Relaxed structures from a DFT study of the gas-phase reaction HfCp2Cl2 + SiH3OH → Hf(OSiH3)CpCl2 + CpH; second reactant: a molecular model of a lone silanol, in its smallest model, surface modeled: silica

They can include metastable forms and fragments. Learned potentials proposed many of the starting structures.

A free molecule (5 C, 2 Cl, 8 H, 1 Hf, 1 O and 1 Si atoms, singlet), relaxed in ωB97X-D3(BJ):
18
pbc="F F F"
Hf 0.709 -0.411 0.884
C 0.173 0.438 -1.388
H -0.398 -0.212 -2.052
C -0.372 1.37 -0.465
H -1.434 1.559 -0.3
C 0.704 1.993 0.216
H 0.617 2.74 1.004
C 1.914 1.439 -0.276
H 2.919 1.687 0.066
C 1.585 0.483 -1.273
H 2.294 -0.132 -1.827
Cl 0.827 0.404 3.099
Cl 2.428 -2.023 0.708
O -0.929 -1.43 0.829
Si -2.417 -1.879 0.318
H -3.391 -1.778 1.433
H -2.381 -3.273 -0.191
H -2.849 -0.974 -0.785

The reactants' complex (10 C, 2 Cl, 14 H, 1 Hf, 1 O and 1 Si atoms, singlet), relaxed in ωB97X-D3(BJ):
29
pbc="F F F"
Hf 0.98 0.731 0.112
C 1.004 1.376 -2.313
H 0.701 2.391 -2.567
C 0.137 0.253 -2.19
H -0.942 0.248 -2.344
C 0.916 -0.858 -1.803
H 0.544 -1.867 -1.634
C 2.264 -0.422 -1.659
H 3.116 -1.04 -1.372
C 2.314 0.952 -2.009
H 3.2 1.583 -1.984
C -0.075 -1.253 1.153
H -0.798 -1.814 0.562
C 1.332 -1.468 1.212
H 1.886 -2.238 0.676
C 1.885 -0.506 2.086
H 2.942 -0.378 2.317
C 0.824 0.302 2.578
H 0.931 1.16 3.242
C -0.382 -0.176 2.019
H -1.373 0.242 2.187
Cl 2.683 2.29 0.78
Cl -0.897 2.29 0.144
O -2.78 -0.201 -0.547
H -2.34 0.649 -0.376
Si -4.196 -0.481 0.252
H -4.59 -1.871 -0.079
H -4.014 -0.354 1.725
H -5.269 0.459 -0.166
